Relaxed surfaces of Bi2Zr5O13 (P21/c)

Miller indices refer to the conventional cell with roughly a = 5.2 Å, b = 5.2 Å, c = 39.4 Å, beta = 98.7°. A slab's termination, or an adsorbate's site, needn't be the most stable one. Unless it was free, the lattice is the bulk crystal's, which may come from another functional.

A (001) slab (8 Bi, 52 O and 20 Zr atoms), relaxed in r2SCAN:
80
Lattice="5.2172 0 0 0 5.2184 0 0 0 52.0806" pbc="T T F"
O 3.444 3.658 7.681
Bi 2.68 1.792 8.042
Bi 5.204 4.581 8.517
O 0.983 2.701 8.852
O 3.967 1.113 9.637
O 1.458 0.487 9.996
O 4.47 3.86 10.395
Zr 0.388 2.074 10.854
Zr 2.98 5.065 11.247
O 1.865 3.324 11.555
O 4.131 1.419 12.245
O 1.463 0.983 12.539
O 3.735 4.253 13.1
Zr 2.564 2.573 13.47
Zr 5.167 0.289 13.896
O 1.113 3.809 14.226
O 4.054 1.88 14.867
O 1.503 1.442 15.142
O 4.445 4.722 15.756
Zr 0.394 3.025 16.106
Zr 3.004 0.756 16.525
O 1.834 4.279 16.877
O 4.113 2.338 17.488
O 1.448 1.902 17.764
O 3.735 5.182 18.395
Zr 2.562 3.491 18.733
Zr 5.174 1.204 19.164
O 1.152 4.759 19.551
O 4.079 2.8 20.091
O 1.524 2.365 20.381
O 4.457 0.449 21.059
Zr 0.38 3.935 21.387
Zr 2.998 1.723 21.778
O 1.813 5.199 22.289
O 4.052 3.326 22.625
O 1.391 2.713 22.985
O 3.662 1.043 23.748
Bi 2.61 4.391 24.081
Bi 0.024 2.004 24.679
O 0.912 0.173 25.129
O 4.305 1.398 26.952
Bi 5.193 4.785 27.402
Bi 2.607 2.399 28
O 1.555 0.528 28.332
O 3.826 4.077 29.095
O 1.165 3.464 29.456
O 3.404 1.59 29.792
Zr 2.219 5.066 30.303
Zr 4.838 2.854 30.693
O 0.761 1.122 31.022
O 3.693 4.424 31.699
O 1.138 3.989 31.989
O 4.065 2.03 32.529
Zr 0.043 0.367 32.917
Zr 2.655 3.298 33.347
O 1.482 1.607 33.686
O 3.769 4.887 34.317
O 1.104 4.451 34.592
O 3.384 2.51 35.204
Zr 2.213 0.815 35.555
Zr 4.823 3.764 35.975
O 0.772 2.068 36.324
O 3.714 0.129 36.938
O 1.163 4.91 37.214
O 4.104 2.98 37.854
Zr 0.051 1.282 38.185
Zr 2.653 4.216 38.61
O 1.482 2.536 38.98
O 3.754 0.588 39.541
O 1.086 0.152 39.836
O 3.352 3.465 40.525
Zr 2.238 1.724 40.834
Zr 4.829 4.715 41.226
O 0.747 2.929 41.686
O 3.76 1.084 42.085
O 1.251 0.458 42.444
O 4.234 4.089 43.228
Bi 0.013 2.209 43.564
Bi 2.537 4.997 44.038
O 1.773 3.132 44.399

A (11-4) slab (24 Bi, 156 O and 60 Zr atoms), relaxed in r2SCAN with the first 114 atoms held:
240
Lattice="7.3791 0 0 -3.1367 40.2924 0 0 0 28.4043" pbc="T T F"
O 5.556 7.926 11.814
O 0.314 13.629 11.77
Bi 1.118 18.121 11.923
O 4.328 30.185 11.888
O 0.769 38.735 11.921
O 0.514 28.129 12.022
Zr 2.426 29.402 11.977
O 2.128 23.47 12.138
Zr 0.827 32.608 12.122
O 2.757 33.859 12.081
Bi 4.667 17.59 12.245
O -1.065 31.826 12.196
O 2.712 3.016 12.277
Zr 3.646 7.078 12.392
O 4.424 11.74 12.419
O 2.895 16.114 12.369
O -0.804 18.732 12.45
O 1.358 20.598 12.393
O 3.509 27.59 12.424
O 5.038 23.216 12.474
Zr 4.287 32.252 12.451
O 1.619 7.504 12.647
Bi 3.266 21.74 12.598
O -2.159 36.313 12.566
Zr -0.273 6.722 12.72
O 5.805 15.86 12.704
O 5.176 5.471 12.762
O 0.04 11.201 12.82
O 7.164 0.594 12.921
Zr 5.507 9.928 12.865
Bi -0.564 21.208 12.92
O 3.605 9.145 12.955
O 2.377 31.404 13.028
O 0.239 25.701 13.072
O 0.771 4.888 13.19
Zr 1.577 9.588 13.206
Zr 3.343 35.597 13.162
O 2.502 13.759 13.368
O 1.273 36.196 13.405
Zr -0.634 35.293 13.528
Zr -1.68 24.807 13.623
O -2.509 33.97 13.606
O 3.331 37.747 13.567
O -0.906 29.486 13.676
Bi -2.252 38.76 13.745
O 5.027 3.045 13.769
O -0.324 8.745 13.781
O 1.554 17.69 13.899
O -0.1 23.225 13.896
O 3.668 25.236 13.938
Zr 0.6 12.956 13.952
Zr 1.736 24.507 14.002
O 0.502 33.516 13.972
Bi 1.265 38.221 14.037
Zr 0.177 27.691 14.119
O 2.091 28.967 14.064
O 5.957 13.421 14.162
O -1.715 26.871 14.242
O 2.152 11.325 14.341
Zr 4.066 12.601 14.285
Bi 2.978 2.072 14.368
O 3.74 6.776 14.433
Zr 2.506 15.786 14.402
O 0.575 15.056 14.466
O 4.343 17.067 14.509
O 2.689 22.602 14.505
Zr 3.642 27.337 14.453
O 4.566 31.548 14.624
O -0.784 37.247 14.635
Bi 6.495 1.532 14.659
O 5.148 10.807 14.728
O 0.911 2.546 14.837
O 6.751 6.323 14.799
Zr 5.922 15.485 14.781
Zr 4.877 5 14.877
O 2.969 4.097 14.999
O 1.74 26.533 15.037
Zr 0.9 4.696 15.242
Zr 2.665 30.705 15.198
O 3.471 35.405 15.214
O 4.003 14.591 15.332
O 1.866 8.889 15.376
O 0.637 31.148 15.45
Bi 4.807 19.084 15.484
Zr -1.265 30.364 15.539
O -2.921 39.698 15.483
O 4.202 29.091 15.584
O -0.933 34.822 15.642
O -1.562 24.433 15.7
Zr 4.516 33.57 15.684
O 6.401 3.979 15.839
Bi 0.977 18.553 15.807
O 2.623 32.788 15.757
O -0.795 17.077 15.93
Zr -0.045 8.041 15.953
O 0.733 12.702 15.98
O 2.884 19.695 16.012
O 5.047 21.56 15.954
O 1.347 24.179 16.036
O -0.181 28.553 15.986
Zr 0.597 33.215 16.013
O 1.53 37.276 16.127
O 5.308 8.467 16.209
Bi -0.425 22.702 16.159
O 1.485 6.434 16.324
Zr 3.416 7.685 16.282
O 2.114 16.822 16.266
Zr 1.817 10.891 16.427
O 3.729 12.164 16.382
O 3.473 1.557 16.483
O -0.085 10.107 16.516
Bi 3.124 22.171 16.482
O 3.928 26.664 16.634
O -1.314 32.366 16.59
O 4.56 29.9 7.567
O 0.684 29.501 7.907
O 3.605 33.412 8.08
Zr 2.776 29.05 8.232
O 4.24 27.478 8.458
O -0.803 32.739 8.485
Zr -1.318 28.516 8.571
Zr 4.592 31.848 8.591
O -0.059 27.003 8.881
O 2.63 30.934 8.869
O 1.446 35.23 8.916
Zr 0.578 31.268 9.069
O -0.045 39.699 9.389
O 3.926 24.813 9.568
O -1.233 30.351 9.579
Zr -0.262 34.57 9.612
O -2.36 35.247 9.568
O 6.176 13.085 9.772
Zr 3.034 34.338 9.837
O 0.069 24.285 10.026
Bi 1.198 38.051 10
O 2.647 28.499 10.121
O 1.225 32.993 10.1
O -0.364 36.702 10.055
O 1.271 2.218 10.201
O 2.313 12.622 10.234
Zr 2.155 23.933 10.207
O 5.315 16.713 10.347
O 3.579 22.416 10.307
O 4.275 32.594 10.436
Zr 4.443 12.239 10.496
Zr 5.458 23.464 10.535
Zr 3.915 26.714 10.47
Bi -2.45 37.106 10.517
O 4.519 1.931 10.637
O 0.806 15.847 10.606
O -1.675 28.009 10.579
Bi 6.742 1.302 10.802
O 5.889 10.662 10.759
Zr 0.348 11.647 10.833
Zr -1.155 15.044 10.787
O 2.012 25.892 10.799
Zr -0.014 26.375 10.783
O 0.179 5.84 10.913
O -0.891 21.769 10.944
Bi 2.793 0.748 10.951
O 4.249 14.156 11.041
O 3.026 36.183 11.025
O 0.869 30.596 11.063
O 3.145 5.299 11.163
O 1.53 10.094 11.22
Zr 1.185 4.248 11.314
Zr 2.176 14.493 11.298
O 6.569 3.273 11.382
O -1.852 25.525 11.42
O -0.247 34.42 11.645
Zr -1.042 29.727 11.697
Zr 4.503 3.794 11.757
Zr -0.261 36.497 16.647
Zr 5.29 10.559 16.712
O 4.49 5.873 16.759
O 6.19 14.703 16.969
O -2.327 37.02 17.023
Zr 3.057 36.045 17.09
O 2.735 30.266 17.193
O 1.096 34.995 17.243
O 3.376 9.696 17.345
Zr 1.981 25.753 17.261
O 1.219 4.11 17.381
O -0.027 26.219 17.399
O 5.058 18.59 17.492
O 3.679 24.143 17.5
O 4.062 34.454 17.494
Bi 1.449 39.544 17.455
Zr 4.312 13.868 17.605
Zr 3.898 28.695 17.555
O -1.592 29.774 17.594
Bi -2.499 38.991 17.602
Zr -1.941 25.497 17.695
O 5.941 12.256 17.823
O 2.301 14.365 17.763
O -0.276 38.361 17.769
Bi 6.694 3.189 17.887
Zr 0.401 13.599 17.924
Zr -0.148 28.237 17.89
O -0.015 7.713 17.972
Zr -1.189 16.725 17.971
O 0.636 18.153 18.047
O -0.961 23.477 18.142
O 1.952 27.759 18.097
O 4.293 15.95 18.163
O 2.971 38.076 18.205
O 3.023 7.302 18.307
O 1.601 11.761 18.278
Zr 2.231 16.442 18.266
Bi 3.046 2.243 18.404
O 4.608 3.592 18.353
O -1.909 27.468 18.532
Zr 1.212 5.957 18.57
O 6.604 5.051 18.831
Zr 4.507 5.726 18.794
O 5.494 9.931 18.829
O 0.375 15.617 18.781
O 4.287 0.594 19.016
O 1.391 21.331 19.082
O 1.728 24.805 19.139
Zr 3.679 9.027 19.339
Bi 4.38 19.259 19.398
O 2.799 5.066 19.492
O 4.391 13.33 19.538
O 1.634 9.354 19.58
O 2.802 17.819 19.624
Bi 3.429 23.745 19.609
O 4.849 25.187 19.637
Zr -0.336 8.455 19.816
Zr 5.601 11.785 19.828
O 5.973 17.957 19.806
O -1.122 20.789 19.795
Bi -0.055 22.655 19.828
O 5.054 7.553 19.924
O 0.052 12.851 19.928
Bi 0.516 19.306 19.851
Zr 1.494 11.258 20.175
O 0.632 6.878 20.325
O 3.585 10.819 20.481
O -0.298 10.422 20.837

A (110) slab (24 Bi, 156 O and 60 Zr atoms), relaxed in r2SCAN with the first 80 atoms held:
240
Lattice="7.3791 0 0 -3.1333 39.1276 0 0 0 25.0196" pbc="T T F"
O 6.191 12.718 11.241
O -0.795 15.275 11.168
O 5.174 4.819 11.326
O 5.554 7.451 11.338
O 5.841 10.097 11.261
O 5.025 2.193 11.381
O 1.458 9.473 11.433
O 2.114 14.916 11.388
O 1.532 34.817 11.371
O 0.77 4.12 11.513
Zr 4.289 11.757 11.492
Bi 4.807 17.307 11.483
O -0.1 21.743 11.512
O 1.181 32.255 11.486
Bi 2.976 1.069 11.584
Zr 3.644 6.451 11.567
Bi 0.977 16.695 11.59
O 0.239 24.348 11.646
O 0.514 26.991 11.552
O 0.877 29.629 11.552
Bi 6.493 0.46 11.659
Zr -0.275 6 11.743
Zr 0.375 11.306 11.674
O 3.509 26.344 11.73
O 4.193 31.699 11.662
Zr -0.346 33.932 11.665
O -2.919 37.307 11.652
Zr -1.68 23.315 11.834
Zr -1.024 28.635 11.78
O 2.267 12.114 11.857
O 2.689 20.94 11.852
Zr 3.056 33.516 11.895
O 1.617 6.755 11.96
Zr 2.426 28.193 11.974
Zr 1.736 22.897 12.077
O -2.416 34.401 12.11
O 0.91 1.339 12.194
O 2.884 17.684 12.197
O 4.328 28.956 12.176
O 3.668 23.6 12.283
O 4.263 13.526 12.736
O 3.603 8.171 12.844
O 5.047 19.442 12.823
O -0.358 35.787 12.825
O 2.968 2.725 12.91
Zr 6.195 14.229 12.942
Zr 5.506 8.933 13.046
Zr 4.875 3.61 13.125
O -1.065 30.371 13.06
Zr 1.576 8.492 13.239
Zr 2.232 13.811 13.186
O 5.242 16.186 13.167
O -1.715 25.012 13.162
O 4.422 10.783 13.289
Zr 0.177 25.82 13.346
Zr 0.827 31.126 13.276
Zr 0.898 3.194 13.354
O 3.739 5.427 13.358
O 0.313 12.778 13.374
Bi -0.425 20.431 13.43
Bi -2.424 36.057 13.435
Bi 1.438 36.666 13.36
O 0.338 38.947 13.367
O 6.75 4.871 13.533
O -0.325 7.497 13.468
O 0.038 10.135 13.468
O 0.652 15.384 13.508
Bi 3.124 19.819 13.536
Zr 3.642 25.369 13.527
Zr 4.287 30.676 13.453
O -0.218 33.006 13.507
O 6.399 2.31 13.649
O -1.562 22.21 13.632
O -0.906 27.653 13.586
O 2.906 34.933 13.638
O 2.377 29.675 13.682
O 2.757 32.307 13.693
O 1.74 24.408 13.779
O 2.091 27.029 13.759
O 1.347 21.851 13.852
Bi 3.039 0.817 7.466
O 2.905 15.684 7.465
O -2.204 35.172 7.579
O 2.129 10.576 7.691
O 2.497 13.058 7.676
Bi 4.663 16.86 7.73
O 1.448 5.193 7.753
O 1.838 7.733 7.762
O -1.044 15.607 7.833
Bi 6.738 1.377 7.945
O 4.395 4.59 7.906
O 5.184 10.036 7.866
O 6 12.637 7.934
Bi 0.674 17.595 7.918
O 3.442 22.18 7.887
O -2.535 32.725 7.911
O 1.453 2.085 8.039
O 5.351 7.177 8.03
Zr 0.68 12.136 8.018
O -1.013 21.481 8.002
O 4.18 27.481 7.985
O 4.535 29.983 8.001
Zr 0.031 6.755 8.098
O 3.876 24.668 8.068
O 0.588 32.343 8.104
Zr 3.436 34.324 8.119
O 1.248 34.972 8.063
Zr 3.386 6.312 8.196
Zr 4.04 11.666 8.156
O -0.158 26.898 8.163
O 0.664 29.474 8.236
O 0.006 24.051 8.342
Zr 2.723 29.022 8.319
Zr -0.728 33.862 8.322
Zr 2.058 23.669 8.366
Zr -1.308 28.529 8.446
O 4.603 1.711 8.488
Zr 5.383 23.206 8.475
O -0.2 38.354 8.757
O -1.098 18.178 8.875
O 1.314 19.596 8.948
O 6.699 3.076 9.14
Zr 2.542 14.649 9.146
O 0.628 13.788 9.21
O 3.319 36.063 9.175
O -0.057 8.43 9.272
Zr 1.845 9.288 9.295
Zr 1.236 3.926 9.421
Zr 5.305 8.915 9.494
Zr 6.001 14.253 9.464
O 1.474 16.549 9.474
O 2.635 30.673 9.514
O 7.003 0.101 9.603
Zr 4.613 3.601 9.636
O 0.579 11.061 9.629
O 4.373 15.854 9.647
Bi 3.187 20.756 9.63
O 1.99 25.275 9.615
Zr 3.893 26.174 9.608
Zr 4.545 31.496 9.558
Bi -2.259 37.114 9.629
O -0.055 5.709 9.724
O 4.111 13.206 9.683
Bi -0.605 20.319 9.665
Zr 0.611 31.13 9.696
Bi 1.216 36.392 9.658
O 3.455 7.896 9.752
Zr -0.033 25.792 9.8
O 3.377 33.364 9.832
O 3.001 5.332 9.924
O 3.664 10.559 9.858
O 2.63 27.937 9.925
O -0.723 35.266 9.914
O 1.969 22.484 9.97
O -1.236 30.047 9.987
O 2.794 2.822 10.095
O -1.876 24.781 10.061
O -1.009 32.692 10.074
O 4.95 22.253 10.187
O -1.672 27.426 10.154
O 2.981 14.873 14.832
O 1.561 4.434 14.946
O 2.224 9.7 14.866
O -2.242 34.304 14.924
O 1.788 7.079 15.033
O 2.428 12.345 14.958
O 5.962 14.643 15.05
O 1.275 1.86 15.105
O 5.301 9.189 15.095
O -2.449 31.794 15.095
O 4.554 3.762 15.188
Zr 0.585 11.334 15.219
O 4.267 26.567 15.161
Zr -0.059 5.997 15.323
O 3.82 23.92 15.336
O 4.476 29.23 15.267
O 0.607 31.418 15.295
Bi 2.811 0.012 15.391
Bi 6.715 0.734 15.361
Zr 4.038 10.952 15.411
O 5.941 11.852 15.404
Bi 4.744 16.37 15.39
Bi 1.157 16.807 15.355
O 3.558 21.272 15.372
O -0.027 26.065 15.391
Zr 3.319 33.525 15.383
O 0.928 37.025 15.417
Zr 3.386 5.63 15.461
O 5.296 6.454 15.506
O -0.922 20.577 15.546
Zr 2.626 28.211 15.526
Zr 1.931 22.873 15.555
Zr -0.684 33.201 15.598
Zr -1.293 27.838 15.725
O 0.609 28.696 15.748
O 4.612 1.063 15.844
O -0.076 23.338 15.809
Zr 5.389 22.477 15.874
O 1.232 34.05 15.879
O -0.762 17.53 16.072
O 1.65 18.948 16.144
O -2.381 37.9 16.263
Zr 2.549 13.92 16.545
O 3.328 35.415 16.532
Zr 1.86 8.597 16.573
Zr 1.28 3.264 16.697
Zr 5.208 8.104 16.701
O 0.546 13.075 16.677
Zr 5.873 13.457 16.654
O -0.112 7.652 16.784
Zr 4.545 30.814 16.823
Zr 4.495 2.802 16.901
O -0.036 4.783 16.916
O 0.71 10.228 16.856
Zr 3.891 25.46 16.864
Zr 0.521 30.371 16.922
O 6.683 2.155 16.956
O 3.397 7.143 17.018
O 3.752 9.645 17.035
O 4.055 12.459 16.952
O 1.565 15.645 17.017
Zr -0.128 24.99 17.002
O 2.58 29.949 16.99
O -0.901 35.041 16.981
O 3.087 4.401 17.109
O 4.489 14.946 17.132
Bi -0.122 19.531 17.102
O 1.931 24.489 17.085
O 3.536 32.537 17.114
Bi 1.193 35.749 17.074
O 1.596 21.519 17.187
O 2.747 27.09 17.153
Bi 3.268 20.266 17.29
O 5.434 24.068 17.343
O -1.577 26.55 17.328
O -1.286 29.393 17.257
O -0.896 31.933 17.267
O 2.756 1.954 17.44
O 5.026 21.442 17.554
Bi -2.487 36.31 17.554

A (11-4) slab (24 Bi, 156 O and 60 Zr atoms), relaxed in r2SCAN with the first 114 atoms held:
240
Lattice="7.3791 0 0 -3.1367 40.2924 0 0 0 28.4043" pbc="T T F"
O 5.556 7.926 11.814
O 0.314 13.629 11.77
Bi 1.118 18.121 11.923
O 4.328 30.185 11.888
O 0.769 38.735 11.921
O 0.514 28.129 12.022
Zr 2.426 29.402 11.977
O 2.128 23.47 12.138
Zr 0.827 32.608 12.122
O 2.757 33.859 12.081
Bi 4.667 17.59 12.245
O -1.065 31.826 12.196
O 2.712 3.016 12.277
Zr 3.646 7.078 12.392
O 4.424 11.74 12.419
O 2.895 16.114 12.369
O -0.804 18.732 12.45
O 1.358 20.598 12.393
O 3.509 27.59 12.424
O 5.038 23.216 12.474
Zr 4.287 32.252 12.451
O 1.619 7.504 12.647
Bi 3.266 21.74 12.598
O -2.159 36.313 12.566
Zr -0.273 6.722 12.72
O 5.805 15.86 12.704
O 5.176 5.471 12.762
O 0.04 11.201 12.82
O 7.164 0.594 12.921
Zr 5.507 9.928 12.865
Bi -0.564 21.208 12.92
O 3.605 9.145 12.955
O 2.377 31.404 13.028
O 0.239 25.701 13.072
O 0.771 4.888 13.19
Zr 1.577 9.588 13.206
Zr 3.343 35.597 13.162
O 2.502 13.759 13.368
O 1.273 36.196 13.405
Zr -0.634 35.293 13.528
Zr -1.68 24.807 13.623
O -2.509 33.97 13.606
O 3.331 37.747 13.567
O -0.906 29.486 13.676
Bi -2.252 38.76 13.745
O 5.027 3.045 13.769
O -0.324 8.745 13.781
O 1.554 17.69 13.899
O -0.1 23.225 13.896
O 3.668 25.236 13.938
Zr 0.6 12.956 13.952
Zr 1.736 24.507 14.002
O 0.502 33.516 13.972
Bi 1.265 38.221 14.037
Zr 0.177 27.691 14.119
O 2.091 28.967 14.064
O 5.957 13.421 14.162
O -1.715 26.871 14.242
O 2.152 11.325 14.341
Zr 4.066 12.601 14.285
Bi 2.978 2.072 14.368
O 3.74 6.776 14.433
Zr 2.506 15.786 14.402
O 0.575 15.056 14.466
O 4.343 17.067 14.509
O 2.689 22.602 14.505
Zr 3.642 27.337 14.453
O 4.566 31.548 14.624
O -0.784 37.247 14.635
Bi 6.495 1.532 14.659
O 5.148 10.807 14.728
O 0.911 2.546 14.837
O 6.751 6.323 14.799
Zr 5.922 15.485 14.781
Zr 4.877 5 14.877
O 2.969 4.097 14.999
O 1.74 26.533 15.037
Zr 0.9 4.696 15.242
Zr 2.665 30.705 15.198
O 3.471 35.405 15.214
O 4.003 14.591 15.332
O 1.866 8.889 15.376
O 0.637 31.148 15.45
Bi 4.807 19.084 15.484
Zr -1.265 30.364 15.539
O -2.921 39.698 15.483
O 4.202 29.091 15.584
O -0.933 34.822 15.642
O -1.562 24.433 15.7
Zr 4.516 33.57 15.684
O 6.401 3.979 15.839
Bi 0.977 18.553 15.807
O 2.623 32.788 15.757
O -0.795 17.077 15.93
Zr -0.045 8.041 15.953
O 0.733 12.702 15.98
O 2.884 19.695 16.012
O 5.047 21.56 15.954
O 1.347 24.179 16.036
O -0.181 28.553 15.986
Zr 0.597 33.215 16.013
O 1.53 37.276 16.127
O 5.308 8.467 16.209
Bi -0.425 22.702 16.159
O 1.485 6.434 16.324
Zr 3.416 7.685 16.282
O 2.114 16.822 16.266
Zr 1.817 10.891 16.427
O 3.729 12.164 16.382
O 3.473 1.557 16.483
O -0.085 10.107 16.516
Bi 3.124 22.171 16.482
O 3.928 26.664 16.634
O -1.314 32.366 16.59
O 4.561 29.896 7.565
O 0.684 29.496 7.906
O 3.605 33.411 8.078
Zr 2.776 29.05 8.232
Bi 5.196 17.11 8.343
Bi 1.316 16.035 8.426
O 3.158 17.087 8.404
O 4.241 27.475 8.458
O -0.802 32.737 8.483
O 6.16 15.267 8.6
Zr -1.318 28.518 8.572
Zr 4.593 31.851 8.589
O -0.062 26.998 8.882
O 2.63 30.932 8.866
O 1.447 35.227 8.914
O 2.207 14.385 9.094
Zr 0.578 31.269 9.069
O -0.048 39.699 9.389
O 3.928 24.81 9.57
O -1.233 30.349 9.578
Zr -0.261 34.572 9.612
O -2.359 35.245 9.567
O 6.252 12.85 9.84
Zr 3.034 34.339 9.839
O 0.067 24.273 10.024
Bi 1.196 38.056 10
O 2.647 28.496 10.12
O 1.226 32.99 10.099
O -0.363 36.701 10.052
O 1.271 2.216 10.198
Zr 2.152 23.935 10.21
O 3.575 22.412 10.296
O 5.374 16.871 10.375
O 4.276 32.593 10.434
Zr 4.455 12.068 10.511
Zr 5.455 23.467 10.536
Zr 3.916 26.717 10.471
Bi -2.449 37.105 10.517
O 4.518 1.932 10.634
O 2.36 12.323 10.574
O 0.77 16.03 10.573
O -1.675 28.008 10.58
Zr 6.217 14.82 10.672
Bi 6.74 1.302 10.802
O 5.824 10.524 10.802
O 2.01 25.892 10.796
Zr -0.016 26.382 10.787
Bi 2.791 0.752 10.95
O 0.176 5.835 10.91
Zr 0.369 11.556 10.851
O -0.911 21.75 10.934
O 4.32 14.089 10.996
O 3.028 36.181 11.023
O 0.869 30.594 11.062
O 3.146 5.296 11.16
O 1.379 9.887 11.212
Zr 2.252 14.425 11.178
Zr 1.185 4.249 11.313
O 6.569 3.271 11.382
O -1.85 25.524 11.418
O -0.246 34.419 11.643
Zr -1.043 29.73 11.7
Zr 4.503 3.796 11.757
Zr -0.261 36.497 16.648
Zr 5.285 10.562 16.704
O 4.489 5.873 16.761
O 6.093 14.769 16.986
O -2.326 37.022 17.022
Zr 3.057 36.043 17.091
Zr 1.99 25.868 17.227
O 2.863 30.406 17.192
O 1.096 34.997 17.245
O 3.373 9.699 17.342
O 1.215 4.111 17.382
O -0.077 26.203 17.409
O 5.154 18.543 17.47
O 4.066 34.457 17.494
Bi 1.452 39.541 17.454
Zr 4.258 13.91 17.617
O 2.232 14.401 17.608
Zr 3.873 28.737 17.553
O -1.582 29.768 17.603
Bi -2.498 38.991 17.602
Zr -1.975 25.473 17.732
O 5.917 12.284 17.824
O 3.472 24.262 17.831
O 1.883 27.969 17.83
O -0.275 38.36 17.771
Bi 6.692 3.187 17.888
Zr 0.327 13.575 17.933
Zr -1.213 16.825 17.868
Zr -0.212 28.224 17.893
O -0.033 7.7 17.97
O -1.132 23.422 18.029
O 0.667 17.88 18.109
Zr 2.09 16.358 18.194
O 2.972 38.076 18.206
O 3.017 7.302 18.306
O 1.596 11.796 18.284
Bi 3.047 2.236 18.404
O 4.605 3.591 18.352
O 4.176 16.02 18.38
Zr 1.208 5.953 18.566
O -2.009 27.442 18.565
O 6.602 5.047 18.837
Zr 4.504 5.721 18.792
O 5.475 9.943 18.826
O 0.314 15.482 18.835
O 4.29 0.594 19.015
Zr 3.664 9.024 19.335
O 2.036 25.908 19.31
O 2.796 5.065 19.49
O 1.612 9.361 19.538
O 4.305 13.295 19.523
Zr -0.35 8.442 19.815
Zr 5.561 11.774 19.832
O -1.918 25.026 19.805
O 5.045 7.555 19.922
O 0.001 12.817 19.947
O 1.084 23.206 20
Bi 2.926 24.258 19.978
Bi -0.953 23.182 20.061
Zr 1.467 11.242 20.173
O 0.637 6.882 20.327
O 3.559 10.796 20.499
O -0.319 10.396 20.84
